Relaxed structures: amorphous Si52La35Zr13 oxide

A learned potential made each cell by melting and quenching, and DFT then relaxed it at 0 K.

A cell of the glass, with its volume free (La12O64Si18Zr5), relaxed in r2SCAN+rVV10:
99
Lattice="11.05 0 0 0 11.05 0 0 0 11.05" pbc="T T T"
O 7.743 1.657 0.074
O 6.505 4.179 0.141
O 9.366 10.373 0.242
O 3.236 3.022 0.316
O 6.816 10.374 0.377
O 10.613 1.712 0.691
Si 3.519 4.697 0.74
O 4.326 6.297 0.723
La 5.273 1.859 0.913
Zr 0.272 10.953 0.995
Si 3.998 7.845 1.096
O 5.596 8.277 1.104
O 8.121 6.586 1.274
La 1.211 3.011 1.577
La 8.69 3.102 1.594
O 2.204 5.159 1.616
O 1.959 0.678 1.716
Zr 6.22 5.736 1.683
O 4.689 4.239 1.842
Si 6.2 9.699 1.755
O 10.163 5.021 1.89
O 4.883 10.587 1.998
O 10.214 7.728 2.223
Si 9.341 6.31 2.333
O 3.128 8.106 2.395
O 7.059 1.658 2.752
O 7.188 4.435 2.899
O 7.27 9.401 2.865
O 0.014 10.157 2.863
O 10.419 2.593 3.413
O 5.855 6.557 3.493
Si 10.664 8.7 3.503
La 3.067 10.456 3.547
O 4.539 1.471 3.775
La 2.469 6.16 3.766
O 1.814 3.515 3.923
O 8.82 6.312 3.918
Si 6.169 1.522 4.095
O 0.851 7.995 4.271
Si 0.286 3.431 4.472
O 11.047 5.07 4.64
O 9.492 9.062 4.565
O 4.263 4.681 4.681
Zr 6.245 4.9 4.678
La 9.31 0.4 4.807
O 4.647 8.966 4.932
O 6.781 0.313 4.986
La 7.009 8.52 4.954
O 2.137 1.199 5.141
O 6.194 2.853 5.081
Zr 3.559 2.804 5.219
Si 9.633 5.7 5.216
O 8.786 4.363 5.707
O 10.932 2.767 5.892
O 2.267 9.917 6.036
O 2.868 6.812 6.137
O 11.033 10.875 6.164
O 6.478 6.165 6.325
O 9.796 6.799 6.314
Si 1.521 0.332 6.392
O 2.435 4.032 6.55
O 8.646 1.862 6.604
Si 9.526 3.181 6.635
Zr 3.843 8.814 6.708
La 0.25 8.421 6.767
O 7.946 9.832 6.81
O 4.315 2.091 6.878
Si 2.886 5.478 7.088
La 6.444 1.229 7.342
O 4.924 10.267 7.509
O 4.386 5.22 7.719
O 1.8 0.927 7.848
Si 5.724 6.184 7.79
O 10.01 3.83 8.007
O 5.118 7.673 8.013
O 1.709 5.873 8.169
Si 8.407 9.609 8.323
O 2.27 8.705 8.469
O 9.963 9.243 8.536
O 6.71 3.107 8.681
La 3.21 2.364 8.849
O 6.69 5.7 9.009
O 10.01 6.345 9.098
O 7.929 11.041 9.121
Si 10.038 4.775 9.302
O 7.603 8.571 9.297
La 5.349 9.599 9.592
Si 7.125 4.253 9.691
Si 1.605 5.628 9.761
O 4.77 0.927 9.855
Si 1.941 8.544 10.022
O 0.444 4.494 10.093
O 8.743 4.287 10.16
O 3.044 5.043 10.165
O 1.28 7.083 10.437
La 9.553 7.953 10.591
O 0.895 9.55 10.708
Si 8.093 0.158 10.767
O 3.394 8.621 10.827

A cell of the glass, with its volume free (La12O62Si18Zr4), relaxed in r2SCAN+rVV10:
96
Lattice="10.98 0 0 0 10.98 0 0 0 10.98" pbc="T T T"
O 2.98 4.233 0.166
O 7.877 4.445 0.243
Si 2.485 5.864 0.194
O 5.481 3.194 0.528
O 0.934 5.827 0.613
Si 8.193 5.889 0.943
Si 6.519 8.379 0.915
O 2.314 9.042 0.87
Zr 9.191 10.774 0.945
O 6.809 6.765 1.023
O 8.028 1.47 1.122
O 3.341 6.475 1.416
O 0.357 2.993 1.481
O 7.639 9.358 1.541
O 10.298 8.936 1.641
O 5.158 8.753 1.674
O 3.095 1.398 1.937
O 10.512 0.601 2.396
O 8.718 5.534 2.437
Zr 3.261 8.243 2.416
La 6.974 2.945 2.578
La 2.384 3.689 2.607
Si 10.622 2.183 2.689
O 5.626 1.031 2.997
Si 4.047 0.818 3.096
Si 10.85 8.687 3.099
O 9.248 2.84 3.224
O 3.726 10.231 3.421
O 10.539 7.134 3.52
O 1.449 8.775 3.487
O 4.327 4.479 3.58
La 6.335 9.745 3.724
Si 9.084 6.379 3.793
O 0.722 2.403 3.939
O 4.434 7.185 3.959
O 2.141 5.884 4.061
O 7.878 7.378 4.116
O 8.001 0.14 4.341
O 10.188 9.623 4.252
Si 3.752 5.765 4.385
O 3.542 1.631 4.514
La 1.324 0.105 4.6
O 7.25 3.809 5.013
O 9.686 5.448 4.967
Si 9.212 10.559 5.202
Zr 0.648 6.544 5.43
La 9.642 3.081 5.564
O 10.225 0.722 5.737
La 6.407 6.507 5.781
O 5.834 8.774 5.782
O 5.129 0.198 5.998
Si 4.3 1.585 5.987
O 4.026 5.554 5.994
O 0.897 4.792 6.251
O 5.232 2.81 6.374
O 10.424 7.686 6.404
Si 6.771 3.359 6.515
O 8.752 9.689 6.488
O 1.385 9.992 6.528
Si 5.255 9.779 6.876
O 2.169 7.437 7.033
O 3.087 1.569 7.062
O 7.803 2.32 7.181
Si 9.248 8.344 7.305
O 6.762 4.707 7.434
O 8.019 7.296 7.446
O 0.127 2.672 7.452
Si 2.224 9.043 7.522
O 3.806 9.487 7.49
Si 0.764 4.117 7.712
O 5.195 7.058 7.935
Zr 3.6 6.025 7.982
O 6.331 9.998 8.049
O 2.366 3.886 8.186
La 10.475 0.465 8.515
Si 2.762 2.301 8.483
O 0.048 5.08 8.749
O 9.859 8.845 8.696
O 1.779 9.365 9.046
La 6.935 6.245 9.217
O 1.717 1.411 9.303
O 4.077 2.432 9.456
O 4.847 4.926 9.471
Si 6.49 10.102 9.646
O 9.456 2.237 9.724
O 2.628 6.576 9.733
La 7.264 2.129 9.936
O 7.941 10.766 9.963
O 6.449 8.558 10.261
O 5.304 10.976 10.279
Si 4.404 3.721 10.462
La 0.257 8.118 10.466
O 10.671 10.608 10.648
La 10.346 4.123 10.709
La 2.956 10.874 10.714
O 9.19 6.586 10.879

A cell of the glass, with its volume free (La12O64Si18Zr5), relaxed in r2SCAN+rVV10:
99
Lattice="11.1525 0 0 0 11.1525 0 0 0 11.1525" pbc="T T T"
O 3.398 4.022 0.18
O 6.003 2.28 0.341
O 8.746 0.669 0.511
O 2.068 0.844 0.49
O 4.601 11.103 0.565
Zr 6.775 0.401 0.664
O 8.135 7.232 0.691
O 3.327 8.543 0.682
O 9.685 4.205 1.144
O 6.749 9.51 1.097
Si 3.318 0.482 1.414
Si 10.772 9.704 1.413
O 2.745 6.196 1.535
Si 3.141 4.599 1.686
Si 7.915 8.502 1.677
La 0.299 2.203 1.817
O 0.666 8.532 1.796
O 9.272 9.332 1.798
Si 3.568 7.586 1.914
O 3.749 1.859 2.241
Zr 5.606 2.785 2.241
O 5.111 7.417 2.275
O 7.257 4.018 2.44
O 0.126 10.877 2.432
Si 8.888 4.012 2.508
O 4.548 4.581 2.506
O 6.521 0.921 2.617
O 1.944 4.015 2.585
O 3.044 10.687 2.756
O 9.372 2.589 3.093
O 7.491 8.075 3.161
O 2.899 8.031 3.348
Zr 1.433 9.541 3.54
O 9.125 5.24 3.639
La 6.466 6.065 3.604
La 5.545 9.592 3.557
O 0.872 2.078 4.223
La 1.909 5.867 4.232
O 5.418 2.604 4.419
La 3.121 1.516 4.6
La 7.955 1.612 4.703
O 7.484 10.359 4.76
O 0.879 8.091 5.016
O 1.235 10.9 5.029
Si 9.578 4.981 5.223
O 5.436 7.786 5.166
O 0.038 4.916 5.285
Si 0.313 1.081 5.425
O 4.257 10.652 5.402
O 9.894 0.863 5.486
O 5.996 4.932 5.55
O 3.419 3.782 5.643
Si 5.063 3.635 5.699
O 8.76 3.686 5.744
O 9.051 6.211 6.204
Si 8.055 9.937 6.191
O 2.245 6.443 6.439
Si 1.547 7.912 6.521
O 9.581 9.489 6.486
Si 5.858 7.93 6.696
O 7.405 8.499 6.733
O 1.024 1.656 6.809
O 2.526 9.177 6.808
Si 3.85 10.144 6.887
O 5.603 2.836 7.01
O 7.504 0.019 7.126
La 1.178 4.069 7.285
Zr 9.546 7.759 7.437
O 5.012 9.105 7.475
O 5.873 6.619 7.642
La 7.648 4.317 7.743
O 0.4 7.826 7.708
O 3.765 0.2 7.969
O 10.262 4.324 8.355
Si 7.701 0.565 8.647
O 7.6 2.168 8.698
Si 5.195 6.228 9.122
O 9.107 11.053 9.137
La 1.552 0.434 9.166
La 5.014 2.298 9.207
O 2.573 2.703 9.21
O 5.384 4.639 9.178
O 8.576 7.789 9.162
O 1.786 5.162 9.331
O 3.845 7.029 9.394
O 2.412 9.586 9.608
O 6.493 0.055 9.657
O 8.232 5.302 9.962
O 6.238 7.054 10.135
La 4.658 9.288 10.067
O 10.856 1.518 10.32
Si 2.16 3.891 10.253
Zr 10.3 4.75 10.334
Si 7.869 6.844 10.29
La 1.614 7.538 10.295
Si 9.836 0.324 10.53
O 10.721 6.573 10.52
O 10.751 10.149 10.977
O 0.838 3.702 11.15

A cell of the glass, with its volume free (La12O62Si18Zr4), relaxed in r2SCAN+rVV10:
96
Lattice="11.0124 0 0 0 11.0124 0 0 0 11.0124" pbc="T T T"
O 1.605 0.606 0.297
O 6.829 1.689 0.256
O 7.743 6.858 0.483
O 2.188 6.899 0.614
O 8.549 3.822 0.788
O 10.732 5.748 0.758
La 0.985 9.366 0.832
O 5.748 4.054 0.895
O 3.791 1.914 1.031
Si 7.077 3.153 0.972
Si 3.785 6.968 1.073
O 9.635 10.318 1.208
Si 2.53 1.1 1.545
Si 1.121 6.034 1.504
O 4.114 8.531 1.483
O 6.993 8.89 1.8
Si 7.749 7.461 1.997
O 1.535 4.668 2.219
O 4.011 5.976 2.291
O 2.668 10.695 2.41
O 7.224 2.424 2.45
La 10.306 3.661 2.537
O 9.276 7.657 2.521
La 7.818 0.024 2.593
O 0.8 7.286 2.59
O 1.828 2.014 2.738
La 3.762 3.817 2.82
O 7.033 6.585 3.192
O 0.223 9.988 3.303
Zr 4.243 9.544 3.384
Si 10.433 7.028 3.454
O 5.71 10.685 3.626
O 10.418 1.653 3.803
Si 7.116 2.825 4.041
O 10.379 5.542 3.963
Zr 1.166 0.643 4.147
O 5.576 3.169 4.306
O 8.386 3.788 4.264
O 5.076 7.991 4.387
O 8.697 9.884 4.404
Si 10.268 9.587 4.549
Si 6.229 6.831 4.574
O 7.531 1.401 4.739
O 10.513 7.973 4.816
O 3.018 10.421 4.965
O 5.472 5.65 5.348
O 2.899 3.875 5.408
O 10.988 10.455 5.72
O 1.32 1.773 5.833
O 7.202 7.491 5.817
La 9.545 2.499 5.903
La 7.041 10.582 6.102
O 0.312 4.131 6.216
Si 1.688 3.283 6.292
Si 3.635 10.634 6.48
La 4.935 3.438 6.626
La 0.206 6.41 6.739
O 4.899 9.637 6.703
O 4.083 1.116 6.876
O 7.365 3.299 6.925
La 4.74 7.184 7.05
O 8.867 0.606 7.076
O 8.66 9.061 7.24
Si 7.95 7.599 7.319
O 2.537 7.474 7.539
O 2.479 10.212 7.592
O 9.025 6.447 7.685
Zr 10.267 10.368 7.703
O 0.37 8.609 7.776
O 2.096 3.356 7.933
O 4.82 5.225 8.159
Si 1.914 8.782 8.275
O 0.189 1.105 8.427
O 6.743 7.694 8.424
Si 7.623 3 8.468
O 7.045 1.474 8.695
O 9.301 3.053 8.666
O 0.536 5.433 8.852
O 4.674 2.688 9.171
Si 1.51 4.223 9.268
La 3.124 1.107 9.373
Si 10.449 2.113 9.423
O 7.082 4.104 9.513
O 2.146 9.08 9.831
O 10.222 9.842 9.758
O 5.223 10.853 9.946
Si 6.566 0.712 10.03
Zr 4.838 4.477 9.998
O 0.499 3.152 10.069
La 9.151 5.475 10.112
O 2.775 4.446 10.223
O 7.711 10.523 10.343
O 9.62 1.32 10.563
La 6.054 8.544 10.611
Si 9.316 10.732 10.722
O 4.684 6.635 10.758

A cell of the glass, with its volume free (La12O64Si18Zr5), relaxed in r2SCAN+rVV10:
99
Lattice="11.0031 0 0 0 11.0031 0 0 0 11.0031" pbc="T T T"
La 4.034 0.036 0.067
Si 6.898 8.85 0.102
O 1.467 10.928 0.289
Si 6.342 2.921 0.719
Si 1.325 1.48 0.869
O 5.625 1.484 0.932
O 8.762 6.02 0.894
O 5.556 9.263 0.859
La 9.803 3.797 0.969
O 7.905 2.693 1.06
O 8.021 8.544 1.288
La 1.842 8.488 1.54
La 9.111 0.215 1.584
O 2.773 1.81 1.554
O 2.347 5.255 1.664
O 10.996 1.728 1.781
O 5.573 3.883 1.803
Zr 4.464 5.777 1.909
Si 8.019 6.971 1.943
O 6.471 6.685 2.319
O 10.519 9.409 2.475
O 3.354 10.151 2.603
O 3.808 7.446 2.727
O 0.539 7.092 3.013
La 4.534 2.046 3.06
O 7.035 0.249 3.284
O 8.932 7.237 3.288
La 5.627 8.945 3.273
Si 10.346 8.126 3.445
O 10.053 4.223 3.503
O 3.841 4.525 3.748
La 1.451 5.048 3.748
O 9.09 1.681 3.913
O 2.292 0.936 4.196
Si 3.071 10.508 4.153
Si 9.929 2.951 4.528
Si 7.881 0.701 4.599
O 0.532 2.667 4.818
O 4.533 10.741 4.811
O 10.409 8.337 5.04
O 2.237 9.411 4.98
O 6.797 8.385 5.117
O 8.655 10.438 5.215
O 4.557 2.683 5.332
Si 4.232 4.252 5.319
Si 1.3 1.363 5.437
O 5.384 5.309 5.732
O 0.279 0.195 5.775
O 7.118 1.523 5.775
La 9.381 5.997 5.778
O 9.242 3.402 5.914
O 0.676 5.724 5.975
O 2.77 7.195 6.04
O 2.916 4.602 6.22
Si 2.283 8.695 6.45
Zr 10.038 9.8 6.476
Si 7.181 8.435 6.647
O 2.27 1.708 6.68
Si 2.071 5.9 6.806
La 4.773 0.834 6.995
O 8.706 8.019 7.038
O 7.568 4.923 7.094
Si 6.153 5.641 7.116
O 6.204 7.275 7.313
O 0.846 8.775 7.257
Zr 7.909 2.607 7.443
O 6.994 9.835 7.463
O 3.207 9.368 7.594
O 9.304 0.955 7.653
O 5.746 3.012 7.705
O 9.952 5.839 8.013
O 0.781 3.841 8.238
O 2.296 6.277 8.359
O 5.249 5.354 8.457
O 6.889 1.1 8.651
Zr 1.94 2.158 8.673
O 10.003 9.765 8.74
O 0.667 0.534 8.76
Si 10.387 4.468 8.758
O 9.16 3.426 8.894
Si 6.805 10.547 8.946
Si 10.02 0.416 9.002
O 3.429 0.908 9.006
Si 5.127 3.789 8.977
O 3.556 3.531 9.234
La 4.529 7.703 9.189
Zr 1.353 9.547 9.257
O 5.317 10.046 9.271
La 9.403 7.355 9.681
O 6.89 7.635 10.065
O 6.089 3.579 10.254
O 10.7 5.117 10.257
O 7.658 10.092 10.298
La 2.124 5.062 10.389
O 0.444 8.192 10.432
O 2.924 8.941 10.38
O 9.644 0.894 10.466
O 1.209 2.599 10.645
O 4.172 6.194 10.996

A cell of the glass, with its volume free (La12O62Si18Zr4), relaxed in r2SCAN+rVV10:
96
Lattice="10.8962 0 0 0 10.8962 0 0 0 10.8962" pbc="T T T"
O 9.407 5.393 0.21
O 7.145 9.042 0.41
La 4.187 10.811 0.653
La 0.21 10.448 1.069
O 1.035 6.227 1.34
La 5.746 7.167 1.307
O 2.13 0.965 1.36
O 10.38 2.332 1.395
O 9.513 8.295 1.362
O 5.841 4.867 1.52
O 2.064 8.976 1.489
O 2.444 3.43 1.619
O 8.71 10.818 1.603
Si 8.248 9.285 1.691
Zr 10.017 6.287 1.982
O 8.042 3.232 2.108
O 3.525 7.021 2.166
Si 7.076 4.516 2.442
Zr 2.549 5.254 2.441
Si 2.711 2.033 2.453
O 4.286 1.656 2.591
Si 9.655 3.016 2.642
O 7.895 5.95 2.553
O 4.445 9.36 2.588
Si 3.07 8.521 2.678
O 7.347 8.696 2.885
O 10.117 4.486 3.077
O 0.177 10.482 3.521
O 3.988 4.671 3.841
O 9.79 7.349 3.85
O 9.588 1.988 3.921
O 1.985 2.158 3.88
O 6.502 4.231 3.977
O 1.489 5.63 4.084
O 5.725 6.804 4.081
O 2.514 8.498 4.2
Zr 7.857 7.25 4.338
Si 10.156 0.53 4.42
Si 5.315 5.302 4.473
La 5.24 2.039 4.732
O 8.912 10.427 4.857
O 6.168 10.792 5.018
La 0.413 8.347 5.369
O 3.511 0.574 5.497
Si 1.253 5.206 5.635
La 4.276 9.328 5.572
Si 7.52 10.21 5.666
O 0.052 0.879 5.828
O 7.962 5.873 5.795
Zr 1.983 1.827 5.885
O 7.302 8.603 5.878
O 0.847 3.654 5.958
O 7.322 2.541 6.064
O 5.232 5.161 6.121
O 0.033 6.097 6.185
O 3.601 3.121 6.386
La 9.321 4.083 6.431
O 2.619 5.594 6.459
Si 3.854 4.641 6.881
O 7.767 0.098 7.082
O 1.938 9.481 7.189
Si 7.405 1.683 7.424
O 10.063 8.619 7.412
O 4.665 7.805 7.551
La 6.92 6.664 7.738
O 1.895 1.087 7.918
La 10.344 0.121 8.107
O 4.221 10.282 8.149
O 5.983 1.81 8.2
O 8.709 2.165 8.264
Si 2.561 10.511 8.305
O 4.13 4.814 8.442
O 8.707 5.191 8.456
Si 4.839 8.866 8.748
O 6.452 9.106 8.775
Si 10.141 8.007 8.905
O 10.84 6.554 9.181
O 10.873 3.944 9.336
O 8.548 7.897 9.365
Si 9.909 5.201 9.572
Si 5.366 2.093 9.7
O 8.547 10.561 9.652
Si 7.697 9.249 9.783
O 3.805 1.797 9.907
Si 4.82 5.032 9.935
O 5.921 6.227 9.866
O 0.086 8.981 9.854
O 2.32 10.221 9.875
O 10.761 1.065 10.103
O 5.686 3.643 10.067
La 1.567 2.584 10.306
O 4.362 8.534 10.266
La 2.088 7.533 10.475
O 6.172 1.118 10.726
La 8.546 1.819 10.787
O 3.561 5.473 10.866
